Relaxed structures: P63/mmc Zr(0001) on Fm-3m PbF2(111)

7 cells of Zr(0001) on 4 of PbF2(111), with [1-540] along [10-1]; the film is strained by −2.7% and −2.7% in the plane and +1.8% along its normal. The learned potential PET-MAD placed the film on the substrate, for up to three pairs of terminations. DFT then relaxed up to 6 Å on each side of the interface, with the rest of the substrate held and the rest of the film rigid, and the same atoms of each slab alone.

The interface (F48Pb24Zr35), relaxed in r2SCAN+rVV10:
107
Lattice="8.335 0 0 -4.1675 7.2183 0 0 0 44.8" pbc="T T F"
F -0.001 0.006 6.655
F 4.166 0.006 6.655
F -2.085 3.616 6.655
F 2.083 3.616 6.655
Pb 2.077 1.208 7.318
Pb 6.245 1.208 7.318
Pb -0.007 4.817 7.318
Pb 4.161 4.817 7.318
F -0.001 2.412 8.244
F 4.167 2.412 8.244
F -2.085 6.021 8.244
F 2.083 6.021 8.244
F 2.085 1.206 9.779
F 6.253 1.206 9.779
F 0.001 4.815 9.779
F 4.169 4.815 9.779
Pb -0.003 2.409 10.705
Pb 4.164 2.409 10.705
Pb -2.087 6.019 10.705
Pb 2.08 6.019 10.705
F 0 0 11.575
F 4.168 0 11.575
F -2.084 3.609 11.575
F 2.084 3.609 11.575
F 0 2.406 13.276
F 4.168 2.406 13.276
F -2.084 6.015 13.276
F 2.084 6.015 13.276
Pb 0 0 14.127
Pb 4.168 0 14.127
Pb -2.084 3.609 14.127
Pb 2.084 3.609 14.127
F 2.084 1.203 14.978
F 6.251 1.203 14.978
F 0 4.812 14.978
F 4.168 4.812 14.978
F 0 0 16.679
F 4.168 0 16.679
F -2.084 3.609 16.679
F 2.084 3.609 16.679
Pb 2.084 1.203 17.53
Pb 6.251 1.203 17.53
Pb 0 4.812 17.53
Pb 4.168 4.812 17.53
F 0 2.406 18.38
F 4.168 2.406 18.38
F -2.084 6.015 18.38
F 2.084 6.015 18.38
F 2.084 1.203 20.082
F 6.251 1.203 20.082
F 0 4.812 20.082
F 4.168 4.812 20.082
Pb 4.11 2.432 20.947
Pb 0.04 2.459 20.893
Pb -2.133 6.058 20.906
Pb 2.142 6.044 20.966
F 0.042 0.053 21.573
F 2.086 3.578 21.573
F -0.055 7.145 21.822
F -2.118 3.676 22.017
F 4.189 2.164 23.392
F 2.158 6.677 23.425
F -2.201 6.286 23.487
Pb 5.621 4.056 24.233
Pb 0.046 7.199 24.153
Pb -0.069 0.596 24.569
F 6.103 1.458 25.178
Pb 0.28 3.725 25.279
F -2.314 5.642 26.41
F 1.824 0.834 26.541
F 4.106 1.892 26.482
F 3.442 4.997 26.589
Zr 6.281 1.441 27.272
Zr 1.56 5.482 27.734
Zr -3.789 6.623 27.681
Zr 3.446 0.328 27.906
Zr 0.892 2.366 27.877
Zr -1.443 4.423 27.937
Zr 4 3.436 27.979
Zr 2.752 6.885 30.188
Zr 1.623 0.677 30.376
Zr 4.616 1.684 30.356
Zr -0.869 2.658 30.355
Zr 2.129 3.791 30.362
Zr 5.127 4.909 30.399
Zr -0.167 5.78 30.389
Zr 3.386 0.386 33.058
Zr 6.363 1.417 33.058
Zr 1.005 2.448 33.058
Zr 3.982 3.479 33.058
Zr -1.377 4.511 33.058
Zr 1.6 5.542 33.058
Zr -3.758 6.573 33.058
Zr 1.597 0.728 35.697
Zr 4.574 1.759 35.697
Zr -0.785 2.791 35.697
Zr 2.192 3.822 35.697
Zr 5.169 4.853 35.697
Zr -0.189 5.884 35.697
Zr 2.788 6.915 35.697
Zr 3.381 0.374 38.161
Zr 6.357 1.405 38.161
Zr 0.999 2.436 38.161
Zr 3.976 3.467 38.161
Zr -1.382 4.498 38.161
Zr 1.595 5.53 38.161
Zr -3.764 6.561 38.161

The strained slab of P63/mmc Zr(0001) alone (Zr35), relaxed in r2SCAN+rVV10:
35
Lattice="8.335 0 0 -4.1675 7.2183 0 0 0 24" pbc="T T F"
Zr 3.243 0.38 6.863
Zr 6.219 1.411 6.862
Zr 0.861 2.444 6.864
Zr 3.837 3.474 6.863
Zr -1.52 4.504 6.864
Zr 1.457 5.537 6.861
Zr 4.433 6.569 6.865
Zr 1.556 0.765 9.318
Zr 4.532 1.795 9.316
Zr -0.826 2.825 9.317
Zr 2.15 3.858 9.315
Zr 5.128 4.889 9.318
Zr -0.231 5.919 9.316
Zr 2.745 6.95 9.318
Zr 3.337 0.394 12.003
Zr 6.314 1.425 12.003
Zr 0.956 2.456 12.003
Zr 3.933 3.487 12.003
Zr -1.425 4.518 12.003
Zr 1.551 5.55 12.003
Zr 4.528 6.581 12.003
Zr 1.548 0.736 14.642
Zr 4.525 1.767 14.642
Zr -0.834 2.799 14.642
Zr 2.143 3.83 14.642
Zr 5.12 4.861 14.642
Zr -0.238 5.892 14.642
Zr 2.739 6.923 14.642
Zr 3.332 0.382 17.106
Zr 6.308 1.413 17.106
Zr 0.95 2.444 17.106
Zr 3.927 3.475 17.106
Zr -1.431 4.506 17.106
Zr 1.546 5.538 17.106
Zr 4.522 6.569 17.106
